Relaxed structures from a DFT study of these cases:
- a Si dangling bond (backed by two Si and one O) with added F near the interface of HfO2 on Si(001)
- a Si dangling bond (backed by two Si and one O) near the interface of HfO2 on Si(001)

They can include metastable forms and reference structures, such as a clean host or a free molecule. Learned potentials proposed many of the starting structures, and made any amorphous part.

A periodic cell (FH3Hf39O90Si104), relaxed in r2SCAN:
237
Lattice="10.8885 0 0 0 10.8885 0 -0.3885 -0.5417 31.6355" pbc="T T T"
O 1.339 9.318 0.175
O 1.193 4.131 0.269
Si 7.64 8.37 0.369
Si 0.166 10.46 0.395
Si 5.372 10.709 0.415
Si 2.409 3.058 0.531
Si 10.865 5.166 0.64
Si 7.448 3.165 0.728
Si 5.832 4.96 0.712
Si 2.385 8.209 0.736
Si 1.241 1.297 1.668
Si 9.329 9.46 1.685
Si 6.543 1.325 1.839
Si 9.305 4.007 1.92
Si 3.978 4.091 1.916
Si 6.699 6.782 1.883
Si 3.947 9.499 1.874
Si 1.128 6.716 1.974
Si 8.02 -0.034 3.104
Si 10.731 2.586 3.138
Si 2.555 0.003 3.17
Si 5.29 8.111 3.222
Si 10.627 8.139 3.199
Si 5.221 2.646 3.275
Si 2.591 5.423 3.269
Si 8.054 5.459 3.286
Si 9.36 1.288 4.535
Si 1.195 3.998 4.526
Si 1.161 9.509 4.514
Si 6.672 9.502 4.522
Si 3.88 1.304 4.622
Si 6.631 4.051 4.566
Si 3.916 6.792 4.615
Si 9.384 6.789 4.651
Si 5.296 -0.055 5.912
Si 10.704 -0.05 5.919
Si 2.53 2.68 5.949
Si 8.009 2.676 5.898
Si 5.273 5.404 5.946
Si 10.762 5.385 5.922
Si 2.523 8.155 5.914
Si 7.991 8.155 5.942
Si 1.166 1.318 7.285
Si 6.644 1.318 7.282
Si 3.905 4.043 7.307
Si 9.371 4.038 7.261
Si 1.206 6.761 7.3
Si 6.635 6.783 7.285
Si 3.914 9.489 7.267
Si 9.356 9.491 7.311
Si 2.554 -0.035 8.614
Si 10.714 2.69 8.642
Si 8.017 5.416 8.607
Si 5.257 8.124 8.638
Si 7.993 -0.037 8.67
Si 5.28 2.675 8.652
Si 2.561 5.408 8.681
Si 10.715 8.117 8.657
Si 3.888 1.312 10.002
Si 9.365 1.342 10.01
Si 1.181 4.035 10.03
Si 6.661 4.073 9.97
Si 9.356 6.745 10.017
Si 3.937 6.767 10.034
Si 1.216 9.491 9.983
Si 6.602 9.481 10.015
Si -0.128 -0.017 11.333
Si 8.019 2.741 11.341
Si 5.228 -0.045 11.375
Si 2.545 2.668 11.389
Si 5.308 5.388 11.373
Si 10.723 5.401 11.4
Si 2.564 8.142 11.363
Si 7.947 8.079 11.355
Si 6.582 1.42 12.622
Si 9.355 9.486 12.581
Si 3.938 4.025 12.721
Si 1.242 6.763 12.722
Si 1.196 1.316 12.789
Si 9.366 4.051 12.79
Si 6.625 6.72 12.803
Si 3.884 9.478 12.786
Si 7.988 0.038 13.804
Si 10.69 8.142 13.954
Si 5.273 2.689 14.13
Si 2.647 5.407 14.092
Si 5.221 8.077 14.138
Si 2.545 -0.037 14.19
Si -0.125 2.719 14.165
Si 7.998 5.363 14.203
Si 6.684 9.588 15.148
Si 9.24 1.313 15.297
Si 9.47 6.76 15.409
Si 1.121 9.413 15.427
Si 1.312 4.086 15.513
Si 3.963 1.298 15.562
Si 6.596 4.017 15.605
Si 3.923 6.718 15.636
Si 8.114 8.337 16.431
Si 10.328 10.597 16.554
Si 5.554 -0.02 16.746
Si 0.339 5.861 16.715
Si 1.984 7.613 16.657
Si 7.684 2.287 16.785
Si 2.912 2.958 16.888
Si 5.143 5.199 17.102
O 9.18 9.481 17.195
O 6.639 1.101 17.325
O 6.978 7.645 17.324
O 4.03 4.014 17.568
O 10.585 0.427 18.015
H 8.386 2.832 17.973
O 5.001 9.887 17.957
H 2.165 8.044 18.061
O -0.016 5.415 18.226
O 2.346 2.32 18.282
O 5.731 5.755 18.528
Hf 5.969 8.002 19.028
Hf 9.223 10.233 19.302
O 7.71 8.986 19.398
Hf 0.988 1.4 19.457
O 1.666 10.295 19.534
O 3.903 7.89 19.57
Hf 3.67 10.001 19.698
O 10.568 2.842 19.778
O 8.573 6.154 19.839
O 8.081 0.903 19.872
O 4.324 1.064 19.921
O 5.968 3.016 20.021
Hf 10.11 4.862 19.969
Hf 3.935 3.172 20.198
O 10.108 8.746 20.299
Hf 6.824 4.959 20.436
O 2.475 4.561 20.478
O 5.483 9.728 20.613
O 8.499 3.78 20.651
O 6.512 7.131 20.738
O 10.48 0.38 20.777
Hf 6.242 0.898 20.762
O 4.81 5.063 21.045
O 2.081 1.973 21.063
Hf 3.332 6.62 21.131
Hf 8.377 7.853 21.165
Hf 9.205 2.013 21.375
O 0.345 5.285 21.541
Hf 0.854 9.585 21.471
O 1.517 7.652 21.572
O 2.947 10.074 21.627
O 7.62 9.906 21.877
O 7.304 1.946 22.171
O 4.043 2.887 22.233
Hf 1.662 3.818 22.281
O 4.417 7.673 22.321
O 9.138 6.359 22.41
O 6.897 4.956 22.484
O 5.24 0.477 22.633
O -0.227 2.834 22.551
Hf 3.195 0.876 22.735
Hf 5.695 9.12 22.744
O 10.184 8.747 22.849
O 3.033 5.442 22.93
Hf 0.161 6.774 22.997
Hf 5.016 4.538 23.216
O 7.413 7.973 23.236
O 1.072 -0.235 23.254
O 9.218 0.78 23.389
O 2.038 2.268 23.677
Hf 8.618 9.766 23.708
Hf 7.835 6.018 24.01
Hf 0.206 1.491 24.082
Hf 6.782 1.499 24.082
O 0.865 5.052 24.058
O 1.64 7.739 24.339
O 6 3.262 24.388
O 6.668 10.365 24.425
O 3.303 -0.243 24.481
O 5.724 6.003 24.507
O 4.963 8.598 24.745
O 9.935 6.667 24.833
Hf 2.621 6.004 24.954
O 3.667 4.248 25.091
O 8.55 4.43 25.205
Hf 1.658 9.589 25.254
O 0.252 2.872 25.534
O 5.123 1.352 25.577
O 8.86 9.625 25.697
O 0.724 0.411 25.787
O 7.994 1.521 25.754
Hf 10.52 4.816 25.765
O 7.65 7.053 25.833
Hf 4.789 10.287 25.881
Hf 5.673 7.266 26.091
Hf 4.376 3 26.411
O 1.413 5.678 26.548
O 3.662 6.843 26.496
Hf 9.408 7.779 26.564
O 0.343 8.725 26.717
Hf 7.798 3.295 26.834
O 3.057 9.502 26.771
O 5.939 4.19 26.888
O 6.234 9.208 27.039
Hf 8.011 -0.127 27.301
O 2.503 2.701 27.342
O 9.776 3.389 27.348
Hf 0.478 1.834 27.355
O 9.889 5.999 27.505
O 4.5 0.335 27.927
O 9.819 0.504 27.858
O 7.099 1.707 28.008
Hf 2.345 6.668 28.14
O 6.122 6.736 28.104
O 8.895 8.904 28.208
O 1.437 0.232 28.538
O 7.829 4.327 28.733
O 3.681 5.278 28.671
Hf -0.064 9.728 28.669
O 4.735 2.952 28.759
Hf 3.126 9.939 28.788
Hf 5.859 4.892 28.872
Hf 10.084 4.626 29.012
O 1.644 8.479 28.982
O 0.523 2.972 29.094
O 6.943 -0.437 29.183
Hf 2.5 3.621 29.156
O 1.192 5.359 29.163
O 4.394 8.463 29.222
Hf 6.375 8.484 29.165
Hf 5.641 1.171 29.269
O 7.493 7.351 30.479
O 10.232 10.216 30.511
O 4.439 -0.025 30.645
O 2.78 2.418 30.733
O 5.379 4.848 30.791
H 7.272 2.283 30.884
O 9.769 5.109 30.913
F 2.695 6.91 31.131
O 6.097 9.015 31.573

A periodic cell (FH3Hf39O90Si104), relaxed in HSE06:
237
Lattice="10.8885 0 0 0 10.8885 0 -0.3885 -0.5417 31.6355" pbc="T T T"
O 1.348 9.329 0.206
O 1.186 4.129 0.307
Si 7.642 8.389 0.395
Si 0.173 10.467 0.407
Si 5.39 10.73 0.445
Si 2.406 3.064 0.557
Si 5.839 4.964 0.734
Si 10.864 5.172 0.656
Si 7.452 3.175 0.773
Si 2.388 8.223 0.773
Si 1.239 1.304 1.689
Si 9.335 9.473 1.703
Si 6.549 1.335 1.88
Si 9.308 4.023 1.947
Si 3.981 4.098 1.934
Si 6.698 6.794 1.898
Si 3.953 9.518 1.896
Si 1.125 6.723 1.994
Si 8.028 -0.027 3.127
Si 2.555 0.014 3.189
Si 10.732 2.594 3.155
Si 5.291 8.121 3.238
Si 10.625 8.146 3.215
Si 5.218 2.656 3.297
Si 2.592 5.429 3.283
Si 8.051 5.473 3.301
Si 1.197 4.004 4.538
Si 1.161 9.516 4.526
Si 6.675 9.508 4.536
Si 3.877 1.313 4.64
Si 9.362 1.298 4.552
Si 6.63 4.062 4.578
Si 3.915 6.8 4.627
Si 9.381 6.799 4.666
Si 5.295 -0.049 5.92
Si 10.704 -0.044 5.929
Si 8.006 2.684 5.906
Si 10.761 5.391 5.929
Si 2.52 8.162 5.921
Si 2.527 2.688 5.962
Si 5.271 5.412 5.954
Si 7.989 8.163 5.955
Si 1.164 1.323 7.292
Si 6.642 1.325 7.286
Si 3.904 4.05 7.314
Si 9.369 4.044 7.265
Si 1.204 6.766 7.304
Si 6.633 6.789 7.291
Si 3.912 9.494 7.271
Si 9.354 9.498 7.318
Si 2.552 -0.031 8.615
Si 10.71 2.694 8.643
Si 8.014 5.42 8.607
Si 5.253 8.129 8.639
Si 7.989 -0.031 8.671
Si 5.277 2.679 8.653
Si 2.557 5.413 8.682
Si 10.712 8.121 8.658
Si 3.886 1.315 9.999
Si 9.361 1.346 10.008
Si 1.177 4.038 10.025
Si 6.658 4.076 9.966
Si 9.352 6.748 10.014
Si 3.933 6.772 10.032
Si 1.212 9.495 9.98
Si 6.598 9.485 10.011
Si -0.133 -0.015 11.325
Si 8.015 2.745 11.334
Si 7.941 8.081 11.345
Si 5.223 -0.043 11.369
Si 2.539 2.667 11.379
Si 5.303 5.39 11.364
Si 10.718 5.402 11.393
Si 2.559 8.145 11.355
Si 6.578 1.422 12.61
Si 9.348 9.486 12.567
Si 3.932 4.024 12.705
Si 1.236 6.764 12.71
Si 1.19 1.316 12.777
Si 9.361 4.053 12.78
Si 6.621 6.722 12.79
Si 3.878 9.479 12.775
Si 7.981 0.036 13.787
Si 10.682 8.141 13.937
Si -0.13 2.718 14.149
Si 5.265 2.689 14.11
Si 2.64 5.404 14.071
Si 5.214 8.075 14.122
Si 2.537 -0.038 14.175
Si 7.992 5.365 14.186
Si 6.674 9.587 15.132
Si 9.236 1.309 15.277
Si 9.462 6.763 15.391
Si 1.111 9.409 15.406
Si 3.957 1.3 15.538
Si 1.306 4.087 15.491
Si 6.586 4.019 15.58
Si 3.916 6.71 15.608
Si 8.107 8.342 16.414
Si 10.319 10.592 16.54
Si 1.977 7.604 16.624
Si 5.543 -0.018 16.725
Si 7.674 2.286 16.749
Si 0.328 5.857 16.692
Si 2.905 2.957 16.863
Si 5.135 5.198 17.08
O 9.172 9.482 17.181
O 6.629 1.106 17.287
O 6.974 7.662 17.314
O 4.022 4.014 17.532
H 8.373 2.824 17.94
O 4.992 9.903 17.946
O 10.584 0.413 18.001
H 2.176 8.032 18.026
O 2.336 2.312 18.249
O -0.034 5.411 18.199
O 5.722 5.754 18.503
Hf 5.97 8.001 19.02
Hf 9.222 10.228 19.292
Hf 0.993 1.397 19.441
O 7.715 8.975 19.399
O 1.671 10.299 19.527
O 3.903 7.898 19.564
Hf 3.675 10.006 19.697
O 10.57 2.836 19.77
O 8.578 6.145 19.848
O 8.08 0.89 19.875
O 4.326 1.068 19.935
O 5.966 3.013 20.039
Hf 10.112 4.855 19.951
Hf 3.938 3.175 20.214
O 10.104 8.75 20.3
Hf 6.827 4.955 20.442
O 2.481 4.569 20.482
O 8.504 3.774 20.638
O 5.487 9.732 20.607
O 6.514 7.119 20.72
O 10.485 0.38 20.759
Hf 6.243 0.897 20.769
O 2.086 1.984 21.046
O 4.812 5.062 21.047
Hf 3.335 6.622 21.13
Hf 8.374 7.847 21.16
Hf 9.209 2.009 21.363
O 0.338 5.281 21.532
Hf 0.851 9.583 21.463
O 1.515 7.651 21.569
O 2.94 10.079 21.619
O 7.613 9.895 21.883
O 7.315 1.932 22.177
O 4.034 2.892 22.239
Hf 1.657 3.819 22.277
O 4.42 7.676 22.313
O 9.137 6.364 22.416
O -0.226 2.825 22.543
O 6.897 4.952 22.487
O 5.238 0.477 22.633
Hf 3.189 0.873 22.729
Hf 5.695 9.119 22.747
O 10.187 8.746 22.846
O 3.035 5.448 22.928
Hf 0.158 6.773 22.992
O 1.079 -0.236 23.249
Hf 5.014 4.542 23.219
O 7.412 7.968 23.233
O 9.233 0.766 23.386
O 2.032 2.264 23.663
Hf 8.615 9.76 23.705
Hf 7.837 6.014 24.015
Hf 0.207 1.487 24.076
Hf 6.77 1.497 24.086
O 0.866 5.054 24.054
O 1.634 7.736 24.338
O 5.979 3.254 24.389
O 6.667 10.363 24.418
O 3.309 -0.25 24.475
O 5.735 5.998 24.512
O 4.973 8.59 24.749
O 9.933 6.656 24.833
Hf 2.615 6.004 24.948
O 3.668 4.255 25.086
O 8.551 4.425 25.214
Hf 1.66 9.59 25.245
O 0.249 2.864 25.532
O 5.121 1.345 25.586
O 8.855 9.613 25.694
O 0.733 0.411 25.778
O 7.983 1.516 25.755
Hf 10.519 4.808 25.764
O 7.653 7.048 25.836
Hf 4.794 10.279 25.878
Hf 5.679 7.259 26.099
Hf 4.378 3.003 26.402
O 1.414 5.671 26.542
O 3.661 6.835 26.494
Hf 9.415 7.774 26.559
O 0.341 8.731 26.711
Hf 7.806 3.287 26.847
O 3.062 9.5 26.761
O 5.944 4.172 26.901
O 6.233 9.194 27.039
Hf 8.022 -0.134 27.303
O 2.513 2.695 27.343
O 9.786 3.388 27.35
Hf 0.488 1.828 27.35
O 9.899 5.993 27.505
O 4.513 0.316 27.932
O 9.833 0.495 27.855
O 7.123 1.697 28.022
Hf 2.344 6.645 28.131
O 6.117 6.726 28.117
O 8.91 8.901 28.204
O 1.443 0.22 28.535
O 7.833 4.321 28.733
O 3.685 5.26 28.672
Hf -0.057 9.722 28.67
O 4.741 2.935 28.768
Hf 3.129 9.925 28.766
Hf 5.857 4.875 28.884
Hf 10.092 4.619 29.015
O 1.653 8.462 28.961
O 0.532 2.964 29.087
O 6.955 -0.449 29.174
Hf 2.505 3.605 29.163
O 1.202 5.34 29.162
O 4.41 8.483 29.246
Hf 6.381 8.479 29.169
Hf 5.653 1.155 29.27
O 7.488 7.372 30.506
O 10.254 10.208 30.519
O 4.483 0.006 30.677
O 2.766 2.427 30.757
O 5.396 4.822 30.806
H 7.283 2.286 30.934
O 9.786 5.097 30.917
F 2.697 6.92 31.175
O 6.11 9.036 31.615
